Relaxed structures from a DFT study of an N vacancy near the interface of Si2N2O on Si(001)

They can include metastable forms and reference structures, such as a clean host or a free molecule. Learned potentials proposed many of the starting structures, and made any amorphous part.

A periodic cell (H16N99O50Si322, charge +1), relaxed in HSE06:
487
Lattice="11.5491 11.5491 0 -11.5491 11.5491 0 -0.0578 0.2343 28.0609" pbc="T T T"
O -4.218 7.529 0.065
O 7.337 7.475 0.089
N 11.32 11.773 0.166
N -8.067 14.838 0.392
N 3.464 14.874 0.355
Si -2.049 3.899 0.736
Si 6.54 11.494 0.671
Si -4.989 11.57 0.699
Si -2.053 15.438 0.728
Si -5.681 7.654 0.841
Si 1.281 11.888 0.778
Si 5.881 7.63 0.86
Si 1.341 7.742 0.894
Si -10.176 11.864 0.894
Si 5.066 15.24 0.931
Si -6.482 15.256 0.948
Si 1.346 19.302 0.912
Si -1.097 7.771 1.031
Si 9.699 11.643 0.979
Si -1.847 11.665 0.99
Si -1.083 19.349 1.011
Si 2.021 15.554 1.119
Si 2.059 3.997 1.151
Si -9.663 9.795 2.041
Si 1.836 9.814 1.985
Si -1.935 5.842 2.12
Si 5.95 9.649 2.088
Si -5.578 9.672 2.082
Si -5.734 13.392 2.14
Si 5.792 13.354 2.112
Si -1.903 17.399 2.09
Si 5.579 5.717 2.197
Si -1.809 9.672 2.244
Si 5.577 17.27 2.172
Si -2.03 2.049 2.257
Si -2.007 13.612 2.285
Si -1.802 21.223 2.256
Si 1.659 2.066 2.419
Si 1.911 5.968 2.364
Si 1.612 13.608 2.362
Si 1.904 17.513 2.357
Si 3.864 9.773 3.337
Si -7.653 9.766 3.367
Si -3.901 17.347 3.442
Si -3.925 5.804 3.455
Si 3.764 13.441 3.451
Si -7.756 13.466 3.495
Si -0.075 5.764 3.613
Si -3.773 9.617 3.572
Si 7.772 9.616 3.567
Si 0.075 9.749 3.606
Si -3.919 13.532 3.613
Si 7.61 13.536 3.591
Si -0.072 17.324 3.615
Si 0.084 21.292 3.619
Si 3.814 5.932 3.692
Si 3.815 17.475 3.674
Si -0.2 2.033 3.752
Si -0.187 13.596 3.769
Si 3.813 15.418 4.841
Si -3.89 3.93 4.902
Si 3.826 3.884 4.872
Si -3.875 7.699 4.912
Si -0.024 7.765 4.913
Si -7.69 7.896 4.901
Si 3.844 7.911 4.894
Si -7.727 11.592 4.889
Si -3.859 11.573 4.922
Si 3.807 11.588 4.871
Si 7.688 11.578 4.909
Si -3.873 15.486 4.907
Si -3.87 19.247 4.904
Si -0.02 19.316 4.924
Si -0.046 11.618 5.016
Si 11.504 11.617 5.019
Si -0.074 3.937 5.059
Si -0.066 15.502 5.067
Si 5.741 11.607 6.244
Si -5.81 15.485 6.249
Si 5.723 15.474 6.236
Si -2.014 3.934 6.338
Si 1.926 3.892 6.278
Si -1.952 7.749 6.295
Si -5.792 7.8 6.294
Si 1.915 7.79 6.268
Si 5.755 7.805 6.279
Si -9.63 11.619 6.298
Si -5.801 11.607 6.261
Si -1.976 11.592 6.34
Si 1.917 11.616 6.296
Si 9.568 11.593 6.335
Si 1.934 15.446 6.276
Si -2.005 15.485 6.347
Si -1.953 19.298 6.297
Si 1.923 19.338 6.27
Si 1.933 5.83 7.61
Si 5.726 5.847 7.629
Si -5.792 13.559 7.611
Si 5.75 13.553 7.603
Si 1.941 17.381 7.613
Si 5.725 17.384 7.626
Si -1.967 5.84 7.688
Si -5.795 9.719 7.665
Si -1.977 9.672 7.688
Si 1.892 9.697 7.658
Si 5.754 9.721 7.654
Si 9.57 9.675 7.685
Si -9.629 13.543 7.656
Si -1.97 13.542 7.671
Si 1.92 13.544 7.651
Si 9.576 13.542 7.667
Si -1.965 17.393 7.694
Si 1.896 21.248 7.658
Si -0.022 2.001 8.996
Si -3.908 5.832 9.02
Si 0.006 5.802 8.982
Si 3.818 5.821 9.011
Si -7.724 9.717 9.023
Si -0.024 9.689 9.023
Si 3.826 9.714 9.016
Si 7.649 9.721 9.049
Si -7.704 13.573 8.996
Si -3.896 13.556 9.014
Si -0.02 13.55 8.997
Si 3.842 13.57 8.994
Si 7.649 13.554 9.008
Si -3.907 17.387 9.023
Si 0.011 17.353 8.982
Si 3.822 17.37 9.015
Si -0.024 21.241 9.02
Si -3.897 9.72 9.053
Si 0.004 7.721 10.325
Si 3.822 7.756 10.332
Si 0.007 19.274 10.324
Si 3.826 19.307 10.335
Si -0.018 0.095 10.364
Si -0.006 3.9 10.398
Si -3.907 7.763 10.356
Si 7.641 7.766 10.357
Si -0.019 11.643 10.364
Si -7.712 11.678 10.369
Si -3.892 11.668 10.407
Si 3.835 11.673 10.365
Si 7.656 11.667 10.403
Si -7.735 15.457 10.416
Si -3.891 15.455 10.41
Si -0.006 15.45 10.397
Si 3.815 15.455 10.414
Si 7.658 15.451 10.407
Si -1.938 7.73 11.636
Si -1.936 19.279 11.633
Si -5.827 7.733 11.709
Si 5.719 7.728 11.706
Si 1.917 7.758 11.698
Si -9.636 11.718 11.724
Si -1.937 11.656 11.725
Si 1.911 11.711 11.722
Si 9.612 11.657 11.722
Si 1.92 19.313 11.697
Si -1.939 3.894 11.759
Si 1.894 3.9 11.817
Si -5.821 11.681 11.774
Si 5.726 11.679 11.77
Si -5.817 15.433 11.79
Si -1.939 15.446 11.76
Si 5.733 15.435 11.787
Si 1.894 15.451 11.814
Si -1.925 9.658 12.948
Si -1.919 21.207 12.943
Si -9.634 9.75 12.957
Si -5.848 9.683 12.992
Si 1.903 9.743 12.957
Si 5.697 9.679 12.984
Si -1.972 5.861 13.057
Si 1.925 5.871 13.122
Si -5.804 17.368 13.112
Si -1.974 17.411 13.059
Si 1.923 17.424 13.115
Si 5.748 17.372 13.109
Si -1.891 1.984 13.174
Si -1.893 13.534 13.175
Si 5.723 13.564 13.249
Si -9.657 13.548 13.267
Si 1.891 13.546 13.258
Si -5.829 13.563 13.256
Si 7.672 9.547 14.196
Si -3.878 9.554 14.213
Si -7.766 9.708 14.347
Si 3.775 9.695 14.335
Si -0.004 9.831 14.283
Si 0.006 21.383 14.275
Si -0.056 5.995 14.391
Si -0.055 17.547 14.388
Si -3.872 5.784 14.463
Si 3.859 5.796 14.516
Si -3.815 13.493 14.524
Si 7.735 13.494 14.521
Si -3.876 17.329 14.465
Si 3.856 17.36 14.504
Si -0.032 2.045 14.691
Si -7.754 13.535 14.716
Si 3.794 13.537 14.7
Si -0.031 13.594 14.686
Si -3.884 11.378 15.606
Si 7.667 11.37 15.585
Si -3.949 7.757 15.73
Si 3.778 7.803 15.719
Si -0.028 8.002 15.67
Si -3.944 19.305 15.722
Si 3.783 19.362 15.722
Si -0.012 19.557 15.663
Si 0.006 15.743 15.846
Si -3.729 3.899 15.895
Si 0.003 4.197 15.854
Si -7.734 11.444 15.928
Si 3.807 11.441 15.899
Si -0.107 11.503 15.946
Si -3.73 15.441 15.901
Si -0.097 23.047 15.942
Si 3.825 3.997 16.102
Si 3.818 15.557 16.073
Si -2.003 8.235 16.917
Si -5.681 10.694 16.93
Si 5.855 10.688 16.887
Si -1.988 19.782 16.896
Si 1.852 7.865 17.077
Si -5.89 8.181 17.062
Si 5.66 8.172 17.052
Si 1.861 19.426 17.084
Si -2.178 11.134 17.179
Si 1.842 11.106 17.247
Si 9.377 11.126 17.156
Si 5.904 15.219 17.224
Si -1.819 4.442 17.317
Si 1.805 4.642 17.329
Si -9.707 11.106 17.268
Si -5.627 15.191 17.258
Si -1.815 15.98 17.307
Si 1.814 16.202 17.309
N 1.677 6.305 18.029
N 1.915 9.448 17.97
N 9.114 9.597 18.038
O 9.298 12.556 18
N 1.7 17.858 18.019
N 1.916 21.001 17.995
N -2.451 9.606 18.057
O -2.273 12.542 18.062
H -1.499 3.374 18.285
N -5.414 13.722 18.315
N 6.096 13.745 18.258
H -1.518 14.912 18.286
O 5.339 7.241 18.41
O -6.215 7.259 18.424
Si -1.77 18.143 18.445
O 1.508 3.494 18.485
Si -1.788 6.606 18.475
O 1.517 15.056 18.467
N -9.595 12.202 18.623
N 1.958 12.211 18.595
N -5.218 16.22 18.65
N 6.318 16.239 18.623
Si 6.171 12.046 18.715
Si -5.351 12.028 18.791
N -3.273 7.194 19.141
N -3.276 18.714 19.078
Si 1.743 2.205 19.426
Si 5.515 5.968 19.419
Si 1.761 13.763 19.394
Si 5.509 17.522 19.416
Si -3.247 8.891 19.49
Si 8.314 8.858 19.461
Si -2.692 12.986 19.548
Si 8.859 13.006 19.481
Si 6.651 14.808 19.503
N -0.534 7.076 19.649
N -6.669 11.223 19.645
N 4.875 11.217 19.594
Si -4.888 14.806 19.551
N -0.516 18.601 19.623
Si 1.107 6.565 19.68
Si 1.677 9.457 19.671
Si -8.216 11.895 19.725
Si 3.336 11.895 19.699
Si 1.126 18.111 19.668
Si 1.678 21.01 19.701
O 6.83 9.395 19.914
N 7.507 12.029 19.87
H -3.631 18.236 19.899
N 4.116 5.13 19.992
H -3.639 6.711 19.954
O -4.738 9.394 19.951
O 0.104 9.682 20.025
N -4.018 12.005 19.99
N -8.163 13.601 19.978
N 3.392 13.602 19.957
N -3.294 14.543 20.036
N 8.252 14.562 19.963
N 4.116 16.679 19.989
O 0.107 21.205 20.064
N 2.112 7.911 20.329
N 2.124 19.455 20.335
O 10.129 12.716 20.443
O -1.42 12.689 20.511
N -8.991 10.628 20.636
N 2.548 10.625 20.595
Si -0.698 8.444 20.708
Si 5.529 10.016 20.734
Si -7.423 14.969 20.667
Si 4.13 14.966 20.656
Si -0.694 19.942 20.715
N 1.335 5.314 20.774
O -5.292 6.476 20.832
Si -6.027 10.02 20.782
O 5.72 14.673 20.842
N 1.35 16.869 20.774
O -5.271 18.02 20.823
N 0.813 2.487 20.933
N 0.833 14.054 20.905
O -5.833 14.679 20.88
N -2.31 20.345 20.928
N -2.303 8.917 20.957
Si 2.994 5.474 21.226
Si 3.009 17.024 21.231
N 4.737 8.593 21.408
N -6.821 8.604 21.468
Si -0.697 2.061 21.587
Si 7.506 11.883 21.584
Si -0.658 13.647 21.569
Si -3.106 3.256 21.675
Si -4.033 11.899 21.718
Si -3.076 14.823 21.735
O -1.496 3.488 21.783
Si 1.34 3.9 21.781
Si 3.091 8.126 21.784
O -1.465 15.063 21.787
Si 1.35 15.464 21.772
Si 3.071 19.674 21.81
N 3.055 3.886 21.871
N 3.063 15.429 21.87
N -5.511 11.136 22.033
N 6.036 11.136 21.983
H -3.845 4.428 22.122
Si -5.654 7.443 22.111
Si 5.911 7.459 22.086
O -0.022 8.193 22.165
H -3.828 15.984 22.183
O -0.046 19.684 22.183
Si -9.121 10.759 22.313
Si 2.449 10.766 22.266
N 8.719 10.974 22.338
N 3.059 6.581 22.5
Si -2.868 9.279 22.527
Si 8.691 9.291 22.469
N 8.048 13.313 22.482
N 3.068 18.123 22.509
N -2.905 10.981 22.638
N -3.425 13.331 22.598
N -4.381 8.463 22.749
N 7.165 8.488 22.722
O 3.625 11.721 22.728
O -10.458 11.447 22.834
O 1.096 11.404 22.831
O -7.922 11.629 22.89
N -9.021 9.222 22.986
N 2.611 9.249 22.972
N -0.793 1.419 23.21
Si 5.146 11.868 23.219
N -0.703 13.023 23.195
Si -6.391 11.85 23.28
N 0.8 4.243 23.431
Si 9.145 12.263 23.403
N -6.386 13.562 23.403
N 5.185 13.578 23.392
H -5.524 14.086 23.411
H 6.062 14.077 23.392
N 0.799 15.788 23.439
N -6.176 6.383 23.473
N 5.37 6.413 23.451
Si -2.248 12.326 23.479
H -4.779 8.809 23.621
H 6.762 8.864 23.578
Si -0.417 8.016 23.717
Si -0.476 19.572 23.739
O -3.625 17.622 23.846
Si 0.815 1.093 23.89
O -3.613 6.045 23.858
N -1.019 6.462 23.915
N -1.795 9.059 23.918
Si 0.868 12.62 23.869
N -1.044 17.996 23.935
N -1.819 20.653 23.906
Si 3.775 5.968 23.974
N 2.225 13.649 23.977
N -9.351 13.682 23.961
Si 3.765 17.516 23.99
Si -7.688 14.144 24.306
Si 3.898 14.155 24.311
N 3.497 4.31 24.435
Si -0.244 5.067 24.418
N 3.493 15.853 24.431
Si -0.269 16.599 24.432
Si -5.028 5.97 24.614
Si 2.204 9.313 24.621
Si -5.038 17.58 24.605
Si 2.133 20.858 24.642
Si 1.889 3.687 24.678
Si 1.895 15.212 24.656
Si -2.347 5.941 24.812
N 0.911 8.15 24.797
N 5.41 11.354 24.819
Si -2.376 17.47 24.814
N 0.843 19.695 24.846
H -9.895 10.624 24.949
H 1.742 10.638 24.936
N -5.962 11.362 24.857
N 8.535 11.568 24.902
N -1.694 4.355 25.033
N -1.739 15.859 25.007
H 5.202 10.415 25.13
H -6.179 10.428 25.18
Si -2.213 9.889 25.335
Si 9.224 10.035 25.27
N -2.298 11.738 25.295
O 6.546 16.04 25.264
O -5.026 16.096 25.254
N 3.218 6.771 25.405
O 0.449 12.217 25.406
N 3.173 18.304 25.414
O -10.98 12.278 25.452
O -5.12 7.149 25.744
O 6.429 7.191 25.745
O -8.141 9.278 25.719
O 3.444 9.282 25.733
N 0.689 5.486 25.851
Si 1.524 6.942 25.859
N 0.603 17.037 25.898
Si 1.475 18.479 25.889
N -7.419 13.599 25.969
N 4.137 13.628 25.975
O 8.117 9.201 26.129
O -3.505 9.254 26.067
Si 5.428 12.525 26.068
Si -6.079 12.555 26.085
N 6.871 13.505 26.141
N -4.668 13.575 26.134
O -2.637 6.75 26.197
O -2.662 18.22 26.226
N 1.647 3.223 26.343
O -0.888 9.973 26.292
N 9.792 13.291 26.328
N 1.626 14.765 26.308
O -1.115 22.044 26.262
Si -0.614 11.575 26.379
Si 8.262 12.526 26.368
Si -1.967 14.931 26.427
Si -1.8 3.434 26.46
Si 10.979 12.031 26.539
Si -3.149 12.861 26.505
Si -3.869 7.741 26.577
Si 3.538 7.931 26.649
Si 6.873 15.166 26.618
Si -4.731 15.252 26.619
Si -3.846 19.273 26.6
Si 3.507 19.483 26.642
Si 2.932 13.981 27.13
Si -8.607 13.954 27.156
Si 0.717 15.876 27.233
Si 0.799 4.394 27.259
N -3.183 3.887 27.384
N 1.969 7.648 27.376
N -3.256 15.537 27.425
N 1.956 19.194 27.392
O -6.063 11.717 27.483
O 5.449 11.665 27.458
N -0.825 15.318 27.644
O 5.766 15.747 27.597
O -5.861 15.801 27.578
N -0.766 3.985 27.699
O -6.867 8.024 27.715
O 4.689 8.007 27.742
H -1.6 8.084 27.695
O 2.357 12.554 27.733
H -1.547 19.702 27.659
O -9.148 12.538 27.794
N 8.139 11.839 28.003
N -3.361 11.997 28.022
N -0.425 12.004 28.019

A periodic cell (H16N99O50Si322, net moment 1 μB), relaxed in HSE06:
487
Lattice="11.5491 11.5491 0 -11.5491 11.5491 0 -0.0578 0.2343 28.0609" pbc="T T T"
O 7.344 7.475 0.091
O -4.219 7.554 0.051
N -0.18 11.696 0.125
N -0.222 0.235 0.163
N -8.056 14.852 0.388
N 3.48 14.906 0.367
Si -4.905 11.571 0.637
Si -2.039 3.907 0.733
Si 6.552 11.5 0.674
Si -2.048 15.417 0.708
Si -5.671 7.671 0.835
Si 5.891 7.629 0.865
Si 1.366 7.764 0.913
Si -1.774 11.648 0.936
Si -10.167 11.877 0.888
Si 1.408 11.883 0.926
Si -6.467 15.261 0.946
Si 5.081 15.26 0.941
Si 1.353 19.301 0.91
Si -1.074 7.779 1.034
Si 9.71 11.649 0.98
Si -1.074 19.345 1.012
Si 2.072 4.011 1.15
Si 2.029 15.562 1.132
Si -9.646 9.801 2.03
Si -1.915 5.849 2.12
Si 5.971 9.649 2.095
Si -5.546 9.694 2.06
Si 1.912 9.803 2.051
Si -5.697 13.383 2.106
Si 5.81 13.367 2.117
Si -1.887 17.384 2.078
Si 5.593 5.716 2.205
Si -1.794 9.682 2.236
Si 5.598 17.287 2.174
Si -2.013 2.056 2.257
Si -1.979 13.587 2.258
Si -1.785 21.225 2.253
Si 1.678 2.074 2.416
Si 1.93 5.976 2.37
Si 1.673 13.642 2.433
Si 1.916 17.521 2.363
Si -7.628 9.777 3.35
Si 3.911 9.754 3.385
Si -3.882 17.344 3.438
Si -3.906 5.811 3.456
Si -7.725 13.464 3.475
Si 3.811 13.461 3.493
Si -0.059 5.767 3.616
Si -3.754 9.615 3.564
Si 7.793 9.615 3.568
Si 0.091 9.75 3.608
Si -3.891 13.526 3.593
Si 7.629 13.54 3.593
Si -0.063 17.324 3.614
Si 0.102 21.294 3.614
Si -0.181 2.036 3.75
Si 3.831 5.931 3.701
Si 3.833 17.481 3.675
Si -0.177 13.598 3.771
Si -3.874 3.935 4.903
Si -3.862 7.704 4.912
Si -0.012 7.768 4.916
Si -7.673 7.907 4.893
Si 3.873 7.898 4.923
Si -7.711 11.596 4.878
Si -3.845 11.572 4.912
Si 3.833 11.59 4.892
Si 7.703 11.579 4.909
Si -7.705 15.426 4.865
Si 3.842 15.435 4.864
Si -3.856 15.477 4.897
Si -3.852 19.243 4.904
Si -0.008 19.317 4.92
Si -0.031 0.07 5.014
Si -0.031 11.619 5.018
Si -0.059 3.938 5.06
Si -0.059 15.502 5.069
Si -5.792 15.48 6.243
Si -2 3.936 6.339
Si 1.943 3.889 6.274
Si -5.779 7.803 6.292
Si -1.941 7.75 6.296
Si 1.927 7.789 6.273
Si 5.782 7.796 6.295
Si -9.615 11.621 6.291
Si -5.787 11.607 6.253
Si -1.966 11.593 6.337
Si 1.93 11.617 6.3
Si 5.763 11.608 6.257
Si 9.583 11.594 6.333
Si 1.945 15.448 6.276
Si -1.997 15.487 6.348
Si 5.747 15.484 6.251
Si -1.938 19.299 6.297
Si 1.937 19.342 6.263
Si 1.944 5.827 7.61
Si 5.744 5.837 7.634
Si -5.781 13.556 7.608
Si 5.765 13.557 7.611
Si 1.95 17.384 7.61
Si 5.739 17.393 7.634
Si -1.958 5.841 7.689
Si -9.643 9.701 7.653
Si -5.785 9.722 7.661
Si -1.969 9.675 7.686
Si 1.903 9.698 7.661
Si 5.77 9.719 7.661
Si 9.58 9.676 7.685
Si -9.618 13.543 7.654
Si -1.962 13.543 7.67
Si 1.93 13.546 7.652
Si 9.586 13.543 7.666
Si -1.957 17.394 7.694
Si -0.013 2 8.995
Si -3.896 5.836 9.025
Si 0.015 5.799 8.98
Si 3.829 5.818 9.01
Si -7.716 9.717 9.019
Si -0.017 9.69 9.022
Si 3.836 9.713 9.018
Si -7.694 13.572 8.994
Si -3.888 13.554 9.014
Si -0.012 13.55 8.996
Si 3.852 13.571 8.995
Si 7.662 13.555 9.014
Si -3.895 17.383 9.029
Si 0.019 17.353 8.98
Si 3.829 17.371 9.014
Si -0.014 21.241 9.016
Si -3.889 9.72 9.052
Si 7.662 9.721 9.055
Si 0.008 7.721 10.321
Si 3.829 7.754 10.33
Si 0.01 19.274 10.32
Si 3.829 19.307 10.332
Si -0.014 0.094 10.362
Si -0.002 3.899 10.397
Si -3.902 7.766 10.358
Si 7.648 7.766 10.359
Si -0.014 11.643 10.363
Si -7.708 11.676 10.367
Si -3.888 11.667 10.407
Si 3.841 11.674 10.366
Si 7.663 11.668 10.408
Si -7.729 15.455 10.415
Si -3.885 15.451 10.413
Si -0.001 15.451 10.396
Si 3.82 15.455 10.415
Si 7.665 15.453 10.411
Si -1.932 7.728 11.635
Si -1.931 19.279 11.634
Si -5.826 7.731 11.707
Si 5.723 7.728 11.707
Si 1.92 7.758 11.692
Si -9.633 11.715 11.721
Si -1.933 11.655 11.725
Si 1.915 11.712 11.721
Si 9.618 11.656 11.726
Si 1.921 19.312 11.693
Si -1.935 3.894 11.762
Si 1.897 3.899 11.815
Si -5.819 11.678 11.774
Si 5.731 11.679 11.772
Si -5.814 15.433 11.79
Si -1.933 15.444 11.761
Si 1.897 15.45 11.813
Si 5.736 15.434 11.789
Si -1.923 9.655 12.946
Si -1.919 21.206 12.946
Si -9.639 9.746 12.954
Si -5.852 9.679 12.99
Si 1.905 9.742 12.953
Si 5.697 9.678 12.986
Si -1.972 5.861 13.059
Si 1.922 5.872 13.115
Si -5.803 17.368 13.112
Si -1.972 17.411 13.057
Si 1.923 17.424 13.112
Si 5.747 17.371 13.111
Si -1.891 1.983 13.177
Si -1.892 13.531 13.175
Si -9.66 13.546 13.263
Si 1.89 13.545 13.258
Si -5.83 13.562 13.254
Si 5.722 13.563 13.252
Si -3.88 9.544 14.205
Si 7.671 9.546 14.2
Si -7.775 9.702 14.342
Si 3.773 9.696 14.335
Si -0.001 9.828 14.279
Si 0.004 21.38 14.278
Si -0.056 5.995 14.391
Si -0.054 17.546 14.387
Si -3.874 5.782 14.464
Si 3.852 5.802 14.508
Si -3.817 13.49 14.522
Si 7.733 13.493 14.524
Si -3.874 17.329 14.463
Si 3.853 17.357 14.505
Si -0.033 2.043 14.692
Si -7.76 13.533 14.71
Si 3.791 13.535 14.702
Si -0.032 13.591 14.686
Si -3.892 11.368 15.591
Si 7.66 11.369 15.589
Si -3.951 7.753 15.731
Si 3.771 7.805 15.719
Si -0.029 8.003 15.67
Si -3.949 19.304 15.724
Si 3.773 19.358 15.722
Si -0.018 19.553 15.667
Si 0.001 15.743 15.844
Si -3.737 3.896 15.899
Si -0.003 4.195 15.855
Si -7.751 11.44 15.918
Si 3.798 11.439 15.903
Si -0.111 11.497 15.942
Si -3.738 15.44 15.896
Si -0.107 23.045 15.944
Si 3.805 4.004 16.085
Si 3.81 15.555 16.075
Si -2.003 8.232 16.916
Si -5.7 10.687 16.902
Si 5.846 10.688 16.89
Si -1.995 19.78 16.901
Si 1.846 7.867 17.083
Si -5.899 8.173 17.06
Si 5.652 8.174 17.052
Si 1.852 19.419 17.089
Si -2.188 11.125 17.164
Si 9.367 11.125 17.161
Si -5.655 15.207 17.23
Si 5.893 15.216 17.229
Si -1.826 4.439 17.317
Si 1.796 4.645 17.331
Si -9.721 11.103 17.272
Si 1.832 11.104 17.254
Si -1.822 15.978 17.305
Si 1.803 16.196 17.314
N 1.672 6.307 18.03
N 1.905 9.448 17.977
N 9.104 9.595 18.041
O -2.281 12.552 18.011
O 9.285 12.553 18.007
N 1.689 17.852 18.025
N 1.904 20.996 17.996
N -2.458 9.601 18.05
H -1.505 3.367 18.28
N -5.464 13.734 18.271
N 6.083 13.741 18.26
H -1.502 14.91 18.272
O -6.231 7.251 18.421
O 5.324 7.252 18.411
Si -1.781 18.139 18.45
O 1.501 3.495 18.486
Si -1.79 6.601 18.475
O 1.505 15.048 18.468
N -9.615 12.203 18.622
N 1.943 12.207 18.599
N -5.246 16.231 18.623
N 6.3 16.234 18.628
Si -5.39 12.038 18.741
Si 6.154 12.044 18.723
N -3.291 7.18 19.11
N -3.287 18.713 19.079
Si 1.729 2.206 19.431
Si 5.498 5.971 19.414
Si 1.74 13.757 19.405
Si 5.492 17.519 19.424
Si -3.255 8.874 19.485
Si 8.304 8.857 19.467
Si -2.71 13.001 19.495
Si 8.844 13.006 19.488
Si -4.912 14.806 19.511
Si 6.635 14.805 19.508
N -6.695 11.21 19.605
N 4.856 11.211 19.596
N -0.528 18.593 19.628
Si 1.1 6.565 19.683
N -0.541 7.062 19.655
Si 1.654 9.46 19.68
Si -8.234 11.889 19.721
Si 3.316 11.89 19.71
Si 1.114 18.1 19.677
Si 1.666 21 19.704
H -3.655 6.7 19.926
O -4.745 9.392 19.939
O 6.82 9.396 19.917
N -4.054 12.024 19.904
N 7.491 12.029 19.876
H -3.647 18.233 19.897
N 4.102 5.131 19.99
O 0.079 9.667 20.023
N -8.181 13.596 19.982
N 3.376 13.598 19.959
N -3.311 14.56 19.968
N 8.237 14.563 19.966
N 4.102 16.673 20.002
O 0.093 21.195 20.063
N 2.098 7.915 20.336
N 2.11 19.446 20.341
O -1.434 12.708 20.448
O 10.117 12.72 20.446
N -9.01 10.623 20.632
N 2.519 10.629 20.609
Si -0.71 8.427 20.725
Si 5.517 10.015 20.738
Si -7.436 14.966 20.665
Si 4.113 14.957 20.664
Si -0.704 19.934 20.72
N 1.33 5.316 20.776
O -5.299 6.477 20.829
Si -6.045 10.017 20.76
O -5.844 14.675 20.848
O 5.704 14.664 20.846
N 1.333 16.856 20.781
O -5.286 18.022 20.818
N 0.799 2.497 20.938
N -2.323 8.852 20.949
N 0.813 14.039 20.908
N -2.319 20.344 20.932
Si 2.988 5.477 21.229
Si 2.989 17.011 21.243
N 4.727 8.593 21.408
N -6.833 8.596 21.455
Si -0.711 2.069 21.591
Si -4.065 11.906 21.627
Si 7.49 11.882 21.593
Si -0.693 13.628 21.561
Si -3.104 14.824 21.676
Si 8.426 14.806 21.681
O -1.514 3.493 21.786
Si 1.331 3.908 21.789
Si 3.08 8.133 21.791
O -1.492 15.055 21.75
Si 1.329 15.443 21.782
Si 3.064 19.666 21.814
N 3.047 3.888 21.871
N 3.044 15.415 21.876
N 6.019 11.136 21.985
N -5.54 11.151 21.99
H -3.866 4.428 22.127
Si -5.658 7.445 22.113
Si 5.901 7.457 22.087
H -3.839 16.002 22.115
O -0.038 8.218 22.191
O -0.056 19.677 22.187
Si -9.133 10.758 22.309
Si 2.412 10.774 22.285
N 8.707 10.974 22.343
N -2.893 10.993 22.443
N 3.053 6.586 22.5
Si -2.879 9.304 22.505
Si 8.684 9.289 22.475
N -3.49 13.339 22.505
N 8.036 13.312 22.487
N 3.055 18.115 22.517
N -4.389 8.465 22.749
N 7.158 8.485 22.722
O 3.601 11.725 22.727
O -10.469 11.445 22.841
O -7.941 11.655 22.848
O 1.054 11.386 22.859
N -9.023 9.223 22.987
N 2.61 9.253 22.984
N -0.801 1.423 23.211
Si -6.406 11.867 23.249
Si 5.123 11.868 23.219
N -0.774 13.001 23.175
N 0.791 4.273 23.438
Si -2.356 12.308 23.421
Si 9.137 12.264 23.405
N -6.403 13.581 23.377
N 5.143 13.576 23.39
H -5.53 14.088 23.39
H 6.013 14.088 23.427
N 0.779 15.773 23.442
N -6.184 6.368 23.469
N 5.364 6.418 23.455
H -4.758 8.776 23.646
H 6.763 8.842 23.591
Si -0.482 19.562 23.746
Si -0.456 8.101 23.753
O -3.63 17.62 23.849
Si 0.811 1.101 23.887
O -3.613 6.053 23.864
N -1.019 6.524 23.95
N -1.822 9.153 23.926
Si 0.765 12.581 23.922
N -1.053 17.99 23.945
N -1.821 20.653 23.91
Si 3.765 5.982 23.977
N 2.159 13.614 24.014
N -9.36 13.698 23.954
Si 3.756 17.491 23.993
Si 3.843 14.122 24.318
Si -7.689 14.157 24.303
N 3.491 4.325 24.435
Si -0.242 5.119 24.427
N 3.459 15.829 24.433
Si -0.283 16.586 24.434
Si -5.031 5.977 24.617
Si 2.224 9.347 24.638
Si -5.043 17.581 24.609
Si 2.126 20.848 24.645
Si 1.884 3.701 24.672
Si 1.86 15.192 24.679
Si -2.351 5.977 24.826
N 0.886 8.236 24.842
N -6.013 11.385 24.828
N 5.408 11.358 24.816
Si -2.385 17.454 24.822
N 0.844 19.675 24.846
H 1.849 10.716 24.914
N 8.536 11.572 24.907
N -1.686 4.391 25.036
H -9.915 10.609 24.954
N -2.695 11.742 25.046
N -1.746 15.853 25.013
H -6.141 10.436 25.148
H 5.227 10.415 25.129
Si 9.227 10.039 25.275
Si -2.302 10.066 25.319
O 6.545 16.044 25.266
O -5.032 16.104 25.266
N 3.2 6.804 25.394
O 0.27 12.166 25.425
N 3.177 18.285 25.419
O -10.973 12.287 25.451
O -5.135 7.156 25.741
O 6.429 7.205 25.739
O -8.151 9.265 25.721
O 3.463 9.299 25.75
N 0.686 5.53 25.864
Si 1.509 6.992 25.87
N 0.615 17.005 25.895
Si 1.478 18.455 25.888
O -3.556 9.283 26.029
N -7.417 13.612 25.964
N 4.132 13.62 25.984
O 8.124 9.206 26.138
Si 5.431 12.528 26.069
Si -6.069 12.566 26.069
N 6.873 13.511 26.141
N -4.672 13.586 26.148
O -2.656 6.775 26.208
O -2.666 18.219 26.229
N 1.648 3.25 26.34
N 9.798 13.306 26.319
N 1.634 14.74 26.341
O -1.11 22.054 26.262
O -1.076 10.085 26.381
Si 8.268 12.538 26.369
Si -3.125 12.806 26.374
Si -1.968 14.875 26.41
Si -1.789 3.453 26.453
Si 10.983 12.043 26.536
Si -3.883 7.787 26.554
Si -4.723 15.246 26.628
Si 6.88 15.174 26.617
Si -3.846 19.274 26.599
Si 3.507 19.47 26.642
Si 3.546 7.941 26.655
Si 0.135 11.137 26.682
Si -8.601 13.974 27.147
Si 2.953 13.986 27.162
Si 0.712 15.848 27.245
Si 0.806 4.423 27.258
N -3.175 3.892 27.383
N 1.985 7.662 27.393
N -3.241 15.527 27.418
N 1.954 19.177 27.392
O -6.025 11.702 27.457
O 5.47 11.662 27.456
N -0.823 15.276 27.636
O -5.841 15.834 27.587
O 5.779 15.751 27.604
N -0.756 3.997 27.697
O -6.878 8.021 27.726
O 4.7 8.001 27.746
H -1.554 8.067 27.69
H -1.534 19.703 27.658
O -9.146 12.557 27.786
O 2.438 12.568 27.826
N 8.152 11.851 28.007
N -3.287 11.984 27.955
